Relaxed structures from a DFT study of dicobalt hexacarbonyl tert-butylacetylene adsorbed on TiN(111), with a full layer of O in the places of the next N

They can include metastable forms and reference structures, such as a clean host or a free molecule. Learned potentials proposed many of the starting structures, and made any amorphous part.

A slab (C12Co2H10N57O44Ti76), relaxed in rev-vdW-DF2 with the first 76 atoms held:
201
Lattice="13.0385 0 0 -6.5193 11.2917 0 0 0 33.0462" pbc="T T F"
O 1.715 0.198 5.007
O 6.863 0.792 5.007
O 12.009 1.387 5.007
O 4.118 1.981 5.007
O 9.264 2.576 5.007
O 1.373 3.169 5.007
O 6.519 3.764 5.007
O -1.373 4.358 5.007
O 3.774 4.953 5.007
O 8.921 5.547 5.007
O 1.029 6.142 5.007
O 6.177 6.735 5.007
O -1.715 7.329 5.007
O 3.431 7.924 5.007
O -4.46 8.518 5.007
O 0.686 9.113 5.007
O 5.833 9.707 5.007
O -2.059 10.301 5.007
O 3.088 10.895 5.007
Ti 3.431 0.397 5.958
Ti 8.578 0.99 5.958
Ti 0.686 1.585 5.958
Ti 5.833 2.179 5.958
Ti 10.979 2.773 5.958
Ti 3.088 3.368 5.958
Ti 8.234 3.962 5.958
Ti 0.344 4.556 5.958
Ti 5.49 5.15 5.958
Ti -2.401 5.745 5.958
Ti 2.745 6.339 5.958
Ti 7.892 6.934 5.958
Ti 0 7.527 5.958
Ti 5.147 8.122 5.958
Ti -2.745 8.716 5.958
Ti 2.401 9.311 5.958
Ti -5.49 9.905 5.958
Ti -0.344 10.5 5.958
Ti 4.804 11.094 5.958
N 0 0 7.18
N 5.147 0.595 7.18
N 10.293 1.189 7.18
N 2.401 1.782 7.18
N 7.549 2.377 7.18
N -0.344 2.971 7.18
N 4.804 3.566 7.18
N 9.951 4.16 7.18
N 2.059 4.755 7.18
N 7.205 5.348 7.18
N -0.686 5.943 7.18
N 4.46 6.537 7.18
N -3.431 7.132 7.18
N 1.715 7.726 7.18
N 6.863 8.321 7.18
N -1.029 8.915 7.18
N 4.118 9.508 7.18
N -3.774 10.103 7.18
N 1.373 10.697 7.18
Ti 1.715 0.198 8.401
Ti 6.863 0.792 8.401
Ti 12.009 1.387 8.401
Ti 4.118 1.981 8.401
Ti 9.264 2.576 8.401
Ti 1.373 3.169 8.401
Ti 6.519 3.764 8.401
Ti -1.373 4.358 8.401
Ti 3.774 4.953 8.401
Ti 8.921 5.547 8.401
Ti 1.029 6.142 8.401
Ti 6.177 6.735 8.401
Ti -1.715 7.329 8.401
Ti 3.431 7.924 8.401
Ti -4.46 8.518 8.401
Ti 0.686 9.113 8.401
Ti 5.833 9.707 8.401
Ti -2.059 10.301 8.401
Ti 3.088 10.895 8.401
N 3.431 0.396 9.621
N 8.578 0.99 9.62
N 0.686 1.584 9.62
N 5.833 2.179 9.62
N 10.979 2.773 9.619
N 3.089 3.366 9.619
N 8.236 3.962 9.62
N 0.343 4.554 9.618
N 5.49 5.15 9.62
N -2.403 5.745 9.619
N 2.746 6.339 9.618
N 7.892 6.933 9.621
N -0.001 7.528 9.618
N 5.147 8.122 9.62
N -2.746 8.716 9.62
N 2.402 9.311 9.619
N -5.49 9.904 9.621
N -0.343 10.499 9.62
N 4.804 11.093 9.621
Ti 0.001 0 10.83
Ti 5.147 0.594 10.827
Ti 10.293 1.189 10.829
Ti 2.401 1.783 10.831
Ti 7.548 2.377 10.829
Ti -0.345 2.969 10.828
Ti 4.803 3.565 10.83
Ti 9.951 4.16 10.831
Ti 2.058 4.754 10.827
Ti 7.206 5.347 10.828
Ti -0.685 5.942 10.826
Ti 4.463 6.537 10.827
Ti -3.431 7.131 10.83
Ti 1.715 7.724 10.825
Ti 6.861 8.319 10.831
Ti -1.031 8.915 10.827
Ti 4.118 9.508 10.831
Ti -3.774 10.102 10.831
Ti 1.373 10.697 10.829
N 1.716 0.196 12.072
N 6.862 0.792 12.07
N 12.009 1.385 12.072
N 4.118 1.98 12.072
N 9.264 2.573 12.072
N 1.376 3.165 12.068
N 6.521 3.762 12.071
N -1.375 4.356 12.067
N 3.775 4.948 12.068
N 8.921 5.545 12.071
N 1.03 6.14 12.061
N 6.176 6.735 12.072
N -1.718 7.329 12.068
N 3.433 7.925 12.069
N -4.459 8.517 12.073
N 0.689 9.114 12.066
N 5.833 9.704 12.073
N -2.059 10.299 12.072
N 3.088 10.894 12.072
Ti 3.434 0.394 13.316
Ti 8.582 0.987 13.319
Ti 0.687 1.582 13.317
Ti 5.836 2.176 13.318
Ti 10.986 2.77 13.318
Ti 3.089 3.367 13.325
Ti 8.24 3.959 13.317
Ti 0.345 4.55 13.288
Ti 5.495 5.149 13.313
Ti -2.394 5.741 13.313
Ti 2.749 6.336 13.296
Ti 7.897 6.929 13.316
Ti 0.001 7.525 13.292
Ti 5.151 8.117 13.328
Ti -2.741 8.713 13.327
Ti 2.403 9.305 13.321
Ti -5.487 9.902 13.318
Ti -0.343 10.496 13.314
Ti 4.806 11.09 13.316
O 4.804 3.565 14.248
O 2.057 4.755 14.249
O -0.684 5.942 14.247
O 4.457 6.532 14.249
O 1.715 7.722 14.246
O -1.024 8.911 14.248
O 4.116 9.505 14.25
O 1.37 10.695 14.246
O 0.001 -0.001 14.252
O 5.149 0.592 14.251
O 10.293 1.188 14.253
O 2.401 1.783 14.252
O 7.549 2.375 14.252
O -0.342 2.972 14.253
O 9.953 4.159 14.254
O 7.205 5.345 14.252
O -3.428 7.128 14.253
O 6.862 8.317 14.251
O -3.773 10.101 14.251
H 0.962 6.144 15.924
H -1.748 5.035 16.797
H 0.13 3.273 16.977
C 1.013 6.209 17.001
O 2.254 9.886 17.137
O 3.464 3.439 17.16
O 4.667 7.62 17.258
O -1.907 8.57 17.293
C 3.061 4.416 17.619
C 1.647 9.019 17.589
C 3.807 6.972 17.665
C -0.892 8.195 17.688
C -1.855 4.972 17.891
C -0.023 3.272 18.067
H 10.46 4.176 18.122
C 0.497 5.683 18.124
H -0.781 2.511 18.307
H -2.268 5.922 18.258
Co 2.466 5.941 18.268
Co 0.686 7.657 18.259
H 0.918 2.98 18.555
C -0.503 4.651 18.564
C 2.743 5.733 20.032
C 0.553 7.951 20.026
C -0.673 4.627 20.086
H -1.406 3.858 20.372
H -1.033 5.596 20.459
H 0.277 4.394 20.59
O 2.916 5.585 21.16
O 0.468 8.133 21.159

A slab (C12Co2H10N57O44Ti76), relaxed in vdW-DF2 with the first 76 atoms held:
201
Lattice="13.3432 0 0 -6.6716 11.5556 0 0 0 33.8184" pbc="T T F"
O 1.756 0.203 5.124
O 7.023 0.811 5.124
O 12.289 1.419 5.124
O 4.214 2.027 5.124
O 9.48 2.636 5.124
O 1.405 3.243 5.124
O 6.671 3.852 5.124
O -1.405 4.46 5.124
O 3.862 5.069 5.124
O 9.13 5.676 5.124
O 1.054 6.285 5.124
O 6.321 6.893 5.124
O -1.756 7.5 5.124
O 3.511 8.109 5.124
O -4.564 8.717 5.124
O 0.702 9.326 5.124
O 5.97 9.933 5.124
O -2.107 10.542 5.124
O 3.16 11.15 5.124
Ti 3.511 0.406 6.098
Ti 8.778 1.014 6.098
Ti 0.702 1.622 6.098
Ti 5.97 2.23 6.098
Ti 11.236 2.838 6.098
Ti 3.16 3.446 6.098
Ti 8.427 4.055 6.098
Ti 0.351 4.663 6.098
Ti 5.618 5.271 6.098
Ti -2.457 5.879 6.098
Ti 2.809 6.487 6.098
Ti 8.076 7.096 6.098
Ti 0 7.703 6.098
Ti 5.267 8.312 6.098
Ti -2.809 8.92 6.098
Ti 2.458 9.529 6.098
Ti -5.618 10.136 6.098
Ti -0.352 10.745 6.098
Ti 4.916 11.353 6.098
N 0 0 7.348
N 5.268 0.609 7.348
N 10.534 1.216 7.348
N 2.458 1.824 7.348
N 7.725 2.433 7.348
N -0.352 3.041 7.348
N 4.916 3.649 7.348
N 10.183 4.257 7.348
N 2.107 4.866 7.348
N 7.373 5.473 7.348
N -0.702 6.082 7.348
N 4.564 6.69 7.348
N -3.511 7.299 7.348
N 1.756 7.906 7.348
N 7.023 8.515 7.348
N -1.054 9.123 7.348
N 4.214 9.73 7.348
N -3.862 10.339 7.348
N 1.405 10.947 7.348
Ti 1.756 0.203 8.597
Ti 7.023 0.811 8.597
Ti 12.289 1.419 8.597
Ti 4.214 2.027 8.597
Ti 9.48 2.636 8.597
Ti 1.405 3.243 8.597
Ti 6.671 3.852 8.597
Ti -1.405 4.46 8.597
Ti 3.862 5.069 8.597
Ti 9.13 5.676 8.597
Ti 1.054 6.285 8.597
Ti 6.321 6.893 8.597
Ti -1.756 7.5 8.597
Ti 3.511 8.109 8.597
Ti -4.564 8.717 8.597
Ti 0.702 9.326 8.597
Ti 5.97 9.933 8.597
Ti -2.107 10.542 8.597
Ti 3.16 11.15 8.597
N 3.51 0.406 9.847
N 8.777 1.013 9.846
N 0.702 1.622 9.844
N 5.968 2.231 9.845
N 11.234 2.839 9.844
N 3.16 3.446 9.844
N 8.428 4.054 9.845
N 0.351 4.66 9.843
N 5.618 5.27 9.846
N -2.459 5.88 9.844
N 2.811 6.488 9.844
N 8.075 7.097 9.847
N -0.003 7.706 9.843
N 5.266 8.313 9.844
N -2.811 8.921 9.844
N 2.458 9.529 9.845
N -5.619 10.136 9.847
N -0.351 10.745 9.845
N 4.916 11.352 9.848
Ti 0.003 0.004 11.082
Ti 5.268 0.61 11.074
Ti 10.531 1.219 11.079
Ti 2.454 1.828 11.084
Ti 7.721 2.435 11.081
Ti -0.359 3.037 11.079
Ti 4.91 3.648 11.086
Ti 10.181 4.261 11.086
Ti 2.106 4.869 11.079
Ti 7.373 5.472 11.078
Ti -0.699 6.081 11.074
Ti 4.569 6.692 11.078
Ti -3.512 7.301 11.084
Ti 1.75 7.905 11.075
Ti 7.014 8.517 11.085
Ti -1.06 9.129 11.079
Ti 4.211 9.73 11.086
Ti -3.864 10.337 11.086
Ti 1.406 10.947 11.085
N 7.02 0.812 12.348
N 1.408 3.239 12.346
N 6.673 3.851 12.349
N -1.409 4.458 12.344
N 3.862 5.063 12.346
N 9.128 5.674 12.349
N 1.054 6.284 12.336
N -1.761 7.502 12.346
N 3.513 8.111 12.348
N 0.705 9.327 12.344
N 1.753 0.202 12.35
N 12.289 1.419 12.35
N 4.214 2.027 12.35
N 9.48 2.632 12.35
N 6.318 6.893 12.351
N -4.562 8.717 12.352
N 5.969 9.929 12.352
N -2.107 10.539 12.35
N 3.159 11.15 12.35
Ti 3.517 0.402 13.616
Ti 8.788 1.006 13.639
Ti 0.704 1.613 13.644
Ti 5.975 2.221 13.64
Ti 11.246 2.827 13.641
Ti 8.433 4.05 13.639
Ti 0.352 4.654 13.592
Ti 5.629 5.27 13.627
Ti -2.445 5.871 13.636
Ti 2.813 6.482 13.602
Ti 8.084 7.086 13.618
Ti 0.003 7.697 13.596
Ti -5.615 10.132 13.635
Ti -0.355 10.741 13.631
Ti 4.92 11.345 13.619
Ti 3.162 3.446 13.665
Ti 5.276 8.302 13.669
Ti -2.804 8.915 13.67
Ti 2.457 9.516 13.653
O 0.001 0.001 14.561
O 5.27 0.608 14.559
O 10.531 1.218 14.562
O 2.456 1.83 14.56
O 7.724 2.431 14.56
O -0.351 3.041 14.561
O 4.912 3.648 14.558
O 10.184 4.257 14.562
O 2.106 4.863 14.556
O 7.373 5.468 14.56
O -0.703 6.08 14.551
O 4.562 6.686 14.558
O -3.505 7.296 14.562
O 1.753 7.904 14.556
O 7.019 8.512 14.561
O -1.052 9.121 14.559
O 4.209 9.723 14.56
O -3.861 10.334 14.56
O 1.402 10.944 14.554
H 0.92 6.226 16.261
H -1.842 5.09 17.107
H 0.075 3.322 17.243
C 0.957 6.282 17.329
O 3.48 3.48 17.491
O 2.186 10.056 17.47
O 4.657 7.778 17.557
O -2.047 8.654 17.562
C 1.575 9.188 17.918
C 3.086 4.457 17.956
C 3.819 7.11 17.976
C -1.033 8.307 17.983
C -1.938 5.008 18.192
C -0.075 3.3 18.325
H 10.695 4.208 18.415
C 0.436 5.743 18.429
H -0.828 2.54 18.549
H -2.35 5.943 18.576
Co 2.459 6.029 18.612
Co 0.592 7.777 18.596
H 0.859 3.002 18.803
C -0.564 4.684 18.854
C -0.726 4.624 20.391
C 2.742 5.847 20.43
C 0.43 8.076 20.412
H -1.447 3.849 20.662
H -1.088 5.576 20.785
H 0.223 4.39 20.878
O 0.334 8.246 21.546
O 2.898 5.733 21.564
